Relaxed crystal structures

Zr4Cu2O (Fd-3m), relaxed in r2SCAN:
{"group": "Fd-3m", "origin": 2, "cell": {"a": 12.271}, "sites": [["Zr", "16c", 0, 0, 0], ["Zr", "48f", 0.4424, 0.125, 0.125], ["Cu", "32e", 0.2083, 0.2083, 0.2083], ["O", "16d", 0.5, 0.5, 0.5]]}
